Relaxed structures from a DFT study of one H2O molecule in amorphous SiOₓ with x = 1.5 (modelled as Si44O66)

They can include metastable forms, forms that only their symmetry keeps from distorting, and reference structures, such as a clean host or a free molecule. Many lattices were held, and may come from another functional. Learned potentials proposed many of the starting structures, and made any amorphous part.

A cell of the film with one added H2O (2 H, 67 O and 44 Si atoms), relaxed in r2SCAN+rVV10:
113
Lattice="12.3259 -0.014 -0.1018 -0.0141 12.1169 -0.0918 -0.1019 -0.0921 11.9295" pbc="T T T"
O 6.787 2.83 -0.078
Si 10.452 4.587 -0.056
O 10.616 8.173 -0.111
O 0.109 1.202 -0.003
O 4.159 2.392 0.095
O 3.4 9.71 0.456
O 11.318 3.414 0.603
Si 3.281 3.649 0.64
Si 6.353 11.115 0.735
Si 8.688 5.596 1.098
Si 8.499 10.298 1.127
Si 12.118 2.124 1.174
O 8.813 2.006 1.363
Si 7.406 2.873 1.428
O 4.308 4.651 1.439
O 0.14 7.03 1.407
Si 5.694 7.489 1.364
Si 4.726 9.609 1.42
O 9.396 11.543 1.697
O 7.747 4.418 1.772
O 6.232 0.237 1.91
O 2.648 6.669 2.075
O 11.188 1.301 2.224
Si 1.607 3.245 2.224
Si 9.612 0.937 2.336
Si 4.154 6.041 2.315
O 8.906 6.704 2.283
O 8.32 9.254 2.405
O 0.937 4.723 2.503
Si 1.107 6.329 2.473
Si 7.7 7.766 2.629
Si 6.191 1.533 2.853
O 4.321 10.009 2.956
O 4.65 1.835 3.193
O 2.281 2.763 3.645
O 0.69 6.906 3.922
O 7.033 1.229 4.231
O 7.253 7.548 4.168
O 2.281 8.952 4.212
Si 3.742 2.551 4.322
Si 8.663 1.391 4.422
Si 3.651 9.778 4.396
Si 4.497 5.56 4.598
O 8.936 2.979 4.708
O 4.458 3.916 4.784
Si 1.42 7.841 5.03
O 3.273 11.175 5.103
Si 6.614 6.445 5.187
O 4.696 8.933 5.315
O 7.676 5.247 5.402
O 3.666 1.617 5.619
O 9.125 0.509 5.704
Si 8.651 4.057 5.898
O 0.314 8.607 5.947
Si 2.924 6.476 6.16
Si 3.539 0.177 6.32
O 10.097 4.722 6.273
O 6.363 7.296 6.566
O 2.157 5.204 6.843
Si 5.088 8.281 6.767
O 7.371 11.188 6.965
O 4.867 11.927 7.037
Si 8.616 0.112 7.188
O 10.97 7.107 7.2
O 3.801 7.397 7.239
Si 12.083 8.274 7.329
O 2.288 0.315 7.355
Si 10.722 5.545 7.525
O 1.348 2.821 7.732
Si 7.69 3.058 7.83
O 5.472 9.463 7.787
Si 5.971 11.006 7.762
O 6.046 3.137 7.905
O 9.787 11.573 7.947
O 8.154 1.478 7.971
Si 1.346 4.427 8.036
O 12.118 4.867 7.966
O 11.487 9.598 8.006
O 1.009 7.73 8.309
Si 2.168 1.576 8.375
O 3.682 2.088 8.65
O 9.629 5.481 8.708
Si 10.666 10.643 8.926
Si 4.887 3.113 9.06
O 4.227 4.596 9.238
O 6.263 11.491 9.267
Si 8.58 4.489 9.466
O 1.439 1.115 9.731
O 11.681 11.593 9.734
Si 2.746 5.006 9.817
Si 1.706 7.843 9.766
H 8.471 0.852 9.915
O 2.509 9.23 9.886
O 9.73 9.813 9.942
O 7.386 5.458 10.028
O 2.718 6.614 10.002
O 3.951 11.344 10.441
Si 5.496 11.893 10.649
Si 0.569 0.193 10.735
O 9.438 3.81 10.685
O 8.499 0.525 10.828
O 8.105 7.942 10.798
O 0.536 7.786 10.876
Si 2.826 10.343 11.018
Si 5.397 2.094 11.071
O 11.34 5.625 11.217
O 2.514 4.312 11.276
Si 7.4 6.535 11.258
Si 9.286 8.981 11.256
O 1.483 11.179 11.321
H 8.763 1.285 11.371
O 5.874 6.901 11.717
Si 11.783 7.099 11.75

A cell of the film with one added H2O (2 H, 67 O and 44 Si atoms), relaxed in r2SCAN+rVV10:
113
Lattice="12.3259 -0.014 -0.1018 -0.0141 12.1169 -0.0918 -0.1019 -0.0921 11.9295" pbc="T T T"
Si 10.483 4.601 -0.061
O 10.599 8.152 -0.098
O 0.149 1.252 -0.011
O 4.193 2.416 0.078
O 3.373 9.744 0.487
O 11.34 3.443 0.642
Si 3.285 3.644 0.643
Si 6.346 11.127 0.765
Si 8.71 5.599 1.072
Si 12.13 2.14 1.19
Si 8.493 10.272 1.16
O 8.838 1.938 1.328
Si 7.455 2.824 1.332
O 4.296 4.675 1.421
O 0.138 7.019 1.417
Si 5.697 7.487 1.352
Si 4.716 9.6 1.425
O 7.776 4.375 1.667
O 9.419 11.504 1.709
O 6.218 0.197 1.989
O 2.649 6.704 2.086
O 11.208 1.276 2.212
Si 1.625 3.237 2.25
Si 9.63 0.912 2.333
Si 4.149 6.054 2.312
O 8.88 6.671 2.299
O 8.309 9.231 2.43
O 0.986 4.728 2.537
Si 1.115 6.338 2.49
Si 7.685 7.742 2.646
Si 6.216 1.573 2.818
O 4.332 9.971 2.974
O 4.68 1.925 3.141
O 2.288 2.727 3.667
O 0.683 6.925 3.932
O 7.049 1.333 4.211
O 7.241 7.528 4.185
Si 3.769 2.553 4.317
O 2.282 8.957 4.252
Si 8.684 1.4 4.43
Si 3.673 9.752 4.422
Si 4.486 5.569 4.596
O 9.032 2.967 4.745
O 4.425 3.932 4.813
Si 1.405 7.848 5.056
O 3.327 11.15 5.141
Si 6.611 6.412 5.197
O 4.71 8.89 5.332
O 7.651 5.192 5.367
O 3.768 1.582 5.589
O 9.066 0.46 5.698
Si 8.684 4.059 5.909
O 0.298 8.621 5.967
O 10.087 4.833 6.243
Si 2.918 6.471 6.162
Si 3.579 0.174 6.337
O 6.368 7.254 6.587
O 2.18 5.18 6.843
Si 5.094 8.24 6.789
O 7.351 11.115 6.991
O 4.852 11.91 7.138
Si 8.544 0.111 7.191
O 2.287 0.371 7.315
O 10.929 7.177 7.26
O 3.795 7.371 7.257
Si 12.064 8.318 7.356
Si 10.699 5.598 7.532
H 11.517 2.583 7.756
O 1.25 2.839 7.758
Si 7.694 3.061 7.824
O 5.452 9.421 7.817
Si 5.968 10.957 7.811
O 7.952 1.441 7.912
O 6.045 3.257 7.886
O 12.127 4.952 7.936
O 10.587 2.43 7.996
Si 1.335 4.463 8.042
O 11.487 9.66 8.029
O 9.727 11.618 7.989
O 0.994 7.77 8.33
Si 2.16 1.616 8.35
H 10.598 1.68 8.608
O 3.653 2.193 8.575
O 9.623 5.491 8.72
Si 10.645 10.696 8.937
Si 4.886 3.177 9.025
O 4.221 4.646 9.281
O 6.275 11.401 9.334
Si 8.604 4.457 9.468
O 1.475 1.119 9.719
O 11.639 11.715 9.708
Si 2.726 5.013 9.842
Si 1.688 7.862 9.788
O 2.527 9.228 9.904
O 7.4 5.429 10.037
O 2.67 6.616 10.042
O 9.749 9.889 10.012
O 3.916 11.364 10.467
Si 0.572 0.23 10.725
O 9.469 3.815 10.699
Si 5.462 11.892 10.661
O 8.115 7.947 10.752
O 0.519 7.845 10.901
Si 5.393 2.099 11.009
Si 2.8 10.348 11.035
O 11.385 5.627 11.202
Si 7.422 6.535 11.236
O 2.482 4.29 11.285
Si 9.28 8.974 11.269
O 1.432 11.164 11.291
O 5.898 6.906 11.709
O 6.745 2.646 11.751
Si 11.787 7.103 11.76

A cell of the film with one added H2O (2 H, 67 O and 44 Si atoms), relaxed in r2SCAN+rVV10:
113
Lattice="12.3259 -0.014 -0.1018 -0.0141 12.1169 -0.0918 -0.1019 -0.0921 11.9295" pbc="T T T"
Si 10.464 4.583 -0.062
O 10.588 8.163 -0.112
O 0.121 1.214 -0.002
O 4.182 2.395 0.113
O 3.401 9.699 0.443
O 11.302 3.402 0.613
Si 3.27 3.635 0.657
Si 6.34 11.12 0.744
Si 8.693 5.58 1.082
Si 12.131 2.132 1.193
Si 8.493 10.285 1.164
H 2.162 12.091 1.207
O 8.816 1.925 1.355
Si 7.44 2.816 1.375
O 4.292 4.653 1.445
O 0.139 7.061 1.419
Si 5.69 7.46 1.37
Si 4.729 9.574 1.409
O 7.763 4.367 1.706
O 9.429 11.501 1.722
O 6.074 0.223 1.913
O 2.364 0.579 2.034
H 3.328 0.636 2.124
O 2.647 6.69 2.095
O 11.209 1.278 2.228
Si 1.611 3.231 2.247
Si 9.639 0.908 2.346
Si 4.139 6.033 2.332
O 8.88 6.667 2.295
O 8.304 9.23 2.421
O 0.939 4.734 2.476
Si 1.103 6.335 2.48
Si 7.687 7.74 2.641
Si 6.184 1.54 2.832
O 4.321 9.986 2.942
O 4.655 1.902 3.201
O 2.303 2.888 3.705
O 0.688 6.917 3.931
O 7.041 1.191 4.189
O 7.248 7.553 4.185
O 2.277 8.974 4.232
Si 8.667 1.371 4.421
Si 3.755 2.602 4.357
Si 3.663 9.778 4.395
Si 4.497 5.575 4.621
O 8.903 2.966 4.703
O 4.508 3.936 4.851
Si 1.413 7.856 5.038
O 3.339 11.183 5.106
Si 6.61 6.453 5.207
O 4.702 8.918 5.31
O 7.669 5.252 5.401
O 3.694 1.629 5.625
O 9.12 0.497 5.712
Si 8.632 4.047 5.894
O 0.309 8.628 5.957
Si 2.913 6.487 6.172
Si 3.575 0.189 6.325
O 10.089 4.698 6.258
O 6.364 7.304 6.588
Si 5.084 8.286 6.775
O 2.151 5.214 6.859
O 7.396 11.167 6.992
O 4.896 11.956 7.069
Si 8.619 0.125 7.209
O 10.959 7.09 7.154
O 2.309 0.316 7.344
O 3.791 7.412 7.252
Si 12.057 8.263 7.323
Si 10.709 5.533 7.503
O 1.336 2.818 7.727
Si 7.679 3.063 7.83
O 5.458 9.477 7.788
Si 5.992 11.008 7.776
O 8.116 1.486 7.945
O 6.034 3.166 7.908
Si 1.331 4.424 8.038
O 12.103 4.861 7.96
O 11.436 9.562 8.031
O 9.806 11.605 7.972
O 0.975 7.713 8.313
Si 2.166 1.576 8.362
O 3.671 2.104 8.649
O 9.614 5.496 8.685
Si 10.656 10.643 8.941
Si 4.874 3.133 9.056
O 4.209 4.612 9.246
O 6.294 11.47 9.295
Si 8.582 4.492 9.455
O 1.441 1.093 9.716
Si 2.723 4.998 9.83
Si 1.669 7.834 9.768
O 11.702 11.553 9.762
O 2.466 9.23 9.872
O 7.384 5.458 10.023
O 2.676 6.608 10.024
O 9.69 9.877 9.989
O 3.946 11.313 10.413
Si 5.472 11.886 10.64
Si 0.575 0.2 10.743
O 9.457 3.833 10.667
O 8.079 7.951 10.794
O 0.506 7.818 10.884
Si 5.384 2.089 11.049
Si 2.821 10.321 11.002
O 11.365 5.624 11.23
O 2.507 4.288 11.282
Si 7.397 6.529 11.255
Si 9.259 8.98 11.271
O 1.511 11.204 11.362
O 5.869 6.876 11.723
O 6.73 2.643 11.794
Si 11.773 7.106 11.765

A cell of the film with one added H2O (2 H, 67 O and 44 Si atoms), relaxed in r2SCAN+rVV10:
113
Lattice="12.3259 -0.014 -0.1018 -0.0141 12.1169 -0.0918 -0.1019 -0.0921 11.9295" pbc="T T T"
Si 10.484 4.58 -0.051
O 10.641 8.194 -0.144
O 0.138 1.221 -0.009
O 4.174 2.436 0.109
O 3.326 9.739 0.488
O 11.34 3.412 0.622
Si 3.282 3.681 0.653
Si 6.322 11.118 0.718
Si 8.723 5.551 1.124
Si 8.474 10.273 1.124
Si 12.13 2.113 1.183
O 8.829 1.938 1.325
Si 7.442 2.815 1.381
O 0.137 7.065 1.423
Si 5.69 7.473 1.381
Si 4.703 9.601 1.37
O 4.298 4.669 1.482
O 9.402 11.502 1.681
O 7.784 4.356 1.758
O 6.209 0.185 1.958
O 2.639 6.692 2.109
O 11.202 1.265 2.215
Si 1.602 3.268 2.226
Si 9.623 0.902 2.317
O 8.893 6.675 2.304
Si 4.139 6.059 2.354
O 8.302 9.236 2.404
O 0.922 4.744 2.504
Si 1.094 6.35 2.491
Si 7.694 7.747 2.639
Si 6.203 1.528 2.835
O 4.332 9.954 2.932
O 4.673 1.887 3.178
O 2.296 2.805 3.642
O 0.674 6.923 3.943
O 7.042 1.247 4.221
O 7.251 7.55 4.18
O 2.277 8.963 4.229
Si 3.758 2.583 4.31
Si 8.674 1.386 4.409
Si 3.653 9.788 4.372
Si 4.494 5.582 4.63
O 8.951 2.974 4.708
O 4.463 3.94 4.81
Si 1.408 7.86 5.047
O 3.279 11.201 5.051
Si 6.618 6.452 5.207
O 4.703 8.971 5.315
O 7.677 5.253 5.411
O 3.67 1.637 5.596
O 9.128 0.489 5.685
Si 8.654 4.052 5.897
O 0.308 8.633 5.967
Si 2.914 6.499 6.18
Si 3.534 0.195 6.28
O 10.101 4.724 6.266
O 6.367 7.326 6.577
Si 5.087 8.307 6.753
O 2.154 5.226 6.864
O 7.374 11.189 6.975
O 4.863 11.936 6.993
Si 8.623 0.118 7.179
O 10.969 7.106 7.195
O 3.801 7.436 7.246
O 2.289 0.328 7.321
Si 12.079 8.271 7.346
Si 10.717 5.544 7.523
O 1.352 2.835 7.74
Si 5.967 11.053 7.75
Si 7.696 3.051 7.825
O 5.469 9.492 7.791
O 8.146 1.48 7.93
O 6.051 3.146 7.902
O 9.794 11.557 7.922
O 12.111 4.869 7.977
Si 1.341 4.439 8.051
O 11.481 9.572 8.067
O 1.01 7.715 8.31
Si 2.165 1.574 8.363
O 3.678 2.088 8.647
O 9.618 5.486 8.7
Si 10.639 10.641 8.937
Si 4.883 3.123 9.046
O 4.222 4.609 9.21
O 6.203 11.535 9.265
Si 8.602 4.461 9.464
H 5.369 9.133 9.569
O 1.416 1.083 9.698
Si 2.756 5.032 9.816
Si 1.72 7.856 9.759
O 11.617 11.612 9.765
O 2.486 9.261 9.859
O 7.394 5.406 10.044
O 2.762 6.646 9.984
O 9.655 9.852 9.954
O 5.319 9.072 10.538
O 3.863 11.438 10.47
Si 0.55 0.186 10.728
O 9.483 3.818 10.68
Si 5.423 11.917 10.655
O 8.126 7.87 10.812
H 5.392 8.123 10.751
O 0.57 7.774 10.885
Si 2.803 10.348 11.02
Si 5.383 2.113 11.055
O 11.368 5.63 11.236
O 2.541 4.363 11.287
Si 7.446 6.458 11.289
Si 9.268 8.958 11.254
O 1.428 11.147 11.308
O 6.721 2.69 11.803
O 5.901 6.778 11.762
Si 11.802 7.11 11.755

A cell of the film with one added H2O (2 H, 67 O and 44 Si atoms), relaxed in r2SCAN+rVV10:
113
Lattice="12.3259 -0.014 -0.1018 -0.0141 12.1169 -0.0918 -0.1019 -0.0921 11.9295" pbc="T T T"
Si 10.461 4.555 -0.081
O 10.618 8.135 -0.142
O 0.166 1.213 -0.01
O 4.19 2.378 0.095
O 3.392 9.696 0.476
O 11.329 3.403 0.615
Si 3.285 3.617 0.641
Si 6.353 11.09 0.74
Si 8.684 5.55 1.057
Si 8.502 10.249 1.121
Si 12.131 2.11 1.175
O 8.835 1.914 1.321
Si 7.444 2.786 1.343
Si 5.717 7.447 1.349
O 4.293 4.645 1.426
O 0.126 6.982 1.402
Si 4.735 9.555 1.413
O 7.758 4.338 1.681
O 9.431 11.479 1.674
O 6.212 0.162 1.961
O 2.65 6.68 2.075
O 11.21 1.252 2.204
Si 1.62 3.214 2.24
Si 9.634 0.881 2.312
Si 4.153 6.03 2.311
O 8.888 6.626 2.275
O 8.306 9.212 2.385
O 0.981 4.706 2.538
Si 1.118 6.314 2.472
Si 7.714 7.721 2.635
Si 6.211 1.519 2.82
O 4.343 9.932 2.959
O 4.678 1.864 3.16
O 2.286 2.698 3.653
O 0.673 6.916 3.912
H 10.477 7.211 3.923
O 7.154 7.509 4.132
O 7.054 1.259 4.205
O 2.282 8.936 4.241
Si 3.76 2.518 4.316
Si 8.688 1.358 4.407
O 10.003 7.873 4.444
Si 3.676 9.732 4.404
Si 4.478 5.534 4.599
O 9.003 2.934 4.725
H 10.692 8.483 4.738
O 4.426 3.896 4.8
Si 1.419 7.819 5.045
O 3.322 11.141 5.092
Si 6.599 6.396 5.176
O 7.67 5.197 5.325
O 4.702 8.883 5.335
O 3.737 1.567 5.603
O 9.116 0.432 5.671
Si 8.663 4.041 5.877
O 0.288 8.576 5.956
Si 2.917 6.443 6.169
Si 3.574 0.138 6.317
O 10.091 4.751 6.253
O 6.371 7.233 6.569
O 2.135 5.179 6.846
Si 5.103 8.225 6.781
O 7.379 11.135 6.985
O 4.868 11.869 7.082
Si 8.613 0.081 7.173
O 3.804 7.352 7.25
O 2.292 0.291 7.312
O 10.978 7.103 7.285
Si 12.097 8.256 7.366
Si 10.707 5.533 7.534
O 1.331 2.787 7.718
Si 7.688 3.032 7.802
O 5.492 9.403 7.805
Si 5.988 10.948 7.786
O 8.128 1.456 7.897
O 6.041 3.129 7.875
O 9.799 11.552 7.927
Si 1.325 4.392 8.033
O 12.099 4.831 7.964
O 11.525 9.591 8.046
Si 2.164 1.543 8.342
O 1.047 7.716 8.306
O 3.676 2.062 8.611
O 9.606 5.45 8.703
Si 10.664 10.64 8.927
Si 4.881 3.087 9.023
O 4.212 4.563 9.223
O 6.279 11.421 9.303
Si 8.573 4.437 9.455
O 1.452 1.058 9.7
Si 2.733 4.958 9.814
Si 1.725 7.804 9.775
O 11.642 11.609 9.762
O 2.535 9.183 9.902
O 7.371 5.401 10.02
O 2.718 6.565 10.015
O 9.708 9.832 9.951
O 3.927 11.314 10.445
Si 5.463 11.861 10.647
Si 0.573 0.176 10.729
O 9.454 3.776 10.665
O 8.109 7.899 10.755
O 0.546 7.758 10.876
Si 5.388 2.06 11.026
Si 2.813 10.306 11.03
O 11.359 5.587 11.191
Si 7.396 6.497 11.23
Si 9.278 8.939 11.237
O 2.503 4.256 11.27
O 1.458 11.131 11.306
O 5.873 6.867 11.693
Si 11.787 7.06 11.735
O 6.737 2.619 11.761

A cell of the film with one added H2O (2 H, 67 O and 44 Si atoms), relaxed in r2SCAN+rVV10:
113
Lattice="12.3259 -0.014 -0.1018 -0.0141 12.1169 -0.0918 -0.1019 -0.0921 11.9295" pbc="T T T"
Si 10.47 4.639 -0.055
Si 11.887 7.241 -0.149
O 10.616 8.226 -0.095
O 0.124 1.238 0.017
O 4.209 2.444 0.121
O 3.388 9.768 0.471
O 11.354 3.466 0.578
Si 3.289 3.674 0.659
Si 6.345 11.166 0.754
Si 8.7 5.626 1.091
Si 12.124 2.18 1.182
Si 8.492 10.334 1.17
O 8.833 2.007 1.36
Si 7.445 2.881 1.385
O 0.122 7.058 1.441
Si 5.671 7.529 1.36
Si 4.717 9.643 1.424
O 4.27 4.722 1.452
O 7.747 4.436 1.721
O 9.423 11.566 1.709
O 6.186 0.265 1.94
O 2.634 6.781 2.11
O 11.205 1.351 2.238
Si 1.632 3.257 2.246
Si 9.632 0.97 2.345
Si 4.121 6.108 2.333
O 8.86 6.766 2.269
O 1.062 4.765 2.54
Si 1.102 6.374 2.51
O 8.281 9.307 2.452
Si 7.651 7.817 2.637
Si 6.203 1.592 2.841
O 4.331 10.021 2.971
O 4.674 1.938 3.192
O 10.673 5.051 3.214
H 10.215 5.862 3.48
O 2.273 2.732 3.669
H 10.938 4.62 4.038
O 0.685 6.96 3.961
O 7.042 1.277 4.219
O 7.228 7.576 4.179
O 2.279 9.011 4.249
Si 3.745 2.585 4.34
Si 8.671 1.405 4.434
Si 3.668 9.808 4.418
Si 4.468 5.611 4.616
O 8.95 2.983 4.761
O 4.399 3.974 4.818
Si 1.417 7.9 5.065
O 3.323 11.21 5.127
Si 6.598 6.468 5.199
O 4.701 8.949 5.339
O 7.679 5.279 5.379
O 3.725 1.643 5.633
O 9.114 0.495 5.702
Si 8.636 4.087 5.915
O 0.317 8.674 5.987
Si 2.912 6.527 6.19
Si 3.57 0.213 6.347
O 10.1 4.762 6.253
O 6.362 7.311 6.587
Si 5.092 8.303 6.795
O 2.134 5.258 6.867
O 7.374 11.2 6.995
O 4.871 11.957 7.108
Si 8.605 0.148 7.202
O 10.972 7.134 7.179
O 3.799 7.433 7.275
O 2.295 0.361 7.352
Si 12.07 8.309 7.358
Si 10.71 5.579 7.524
O 1.337 2.86 7.729
Si 7.678 3.099 7.845
O 5.479 9.483 7.817
Si 5.985 11.024 7.803
O 8.114 1.522 7.926
O 6.032 3.203 7.904
O 12.097 4.892 7.98
O 9.783 11.622 7.965
Si 1.329 4.463 8.052
O 11.443 9.605 8.063
O 0.983 7.758 8.349
Si 2.162 1.619 8.374
O 3.672 2.14 8.653
O 9.596 5.529 8.681
Si 10.646 10.693 8.953
Si 4.877 3.166 9.058
O 4.209 4.644 9.25
O 6.293 11.492 9.317
Si 8.575 4.528 9.473
O 1.436 1.155 9.732
O 11.67 11.648 9.745
Si 2.726 5.03 9.839
Si 1.695 7.876 9.799
O 2.519 9.253 9.894
O 7.38 5.5 10.034
O 2.689 6.636 10.041
O 9.693 9.93 10.013
O 3.937 11.376 10.437
Si 0.566 0.24 10.742
O 9.463 3.877 10.676
Si 5.47 11.93 10.657
O 8.102 7.987 10.806
O 0.543 7.86 10.926
Si 2.814 10.375 11.021
Si 5.406 2.134 11.053
O 11.354 5.686 11.217
O 2.506 4.312 11.287
Si 7.403 6.572 11.266
Si 9.272 9.023 11.291
O 1.471 11.209 11.312
O 5.873 6.937 11.722
O 6.746 2.703 11.797
